Relaxed crystal structures

SrSnP2 (I-42d), relaxed in HSE06+D3:
{"group": "I-42d", "cell": {"a": 7.115, "c": 8.187}, "sites": [["Sr", "4a", 0, 0, 0], ["Sn", "4b", 0, 0, 0.5], ["P", "8d", 0.3075, 0.25, 0.125]]}

BaSnP2 (I-42d), relaxed in HSE06+D3:
{"group": "I-42d", "cell": {"a": 7.367, "c": 8.065}, "sites": [["Ba", "4a", 0, 0, 0], ["Sn", "4b", 0, 0, 0.5], ["P", "8d", 0.3215, 0.25, 0.125]]}

Sn2GeSi (I-42d), relaxed in HSE06+D3:
{"group": "I-42d", "cell": {"a": 5.991, "c": 11.976}, "sites": [["Si", "4a", 0, 0, 0], ["Ge", "4b", 0, 0, 0.5], ["Sn", "8d", 0.244, 0.25, 0.125]]}
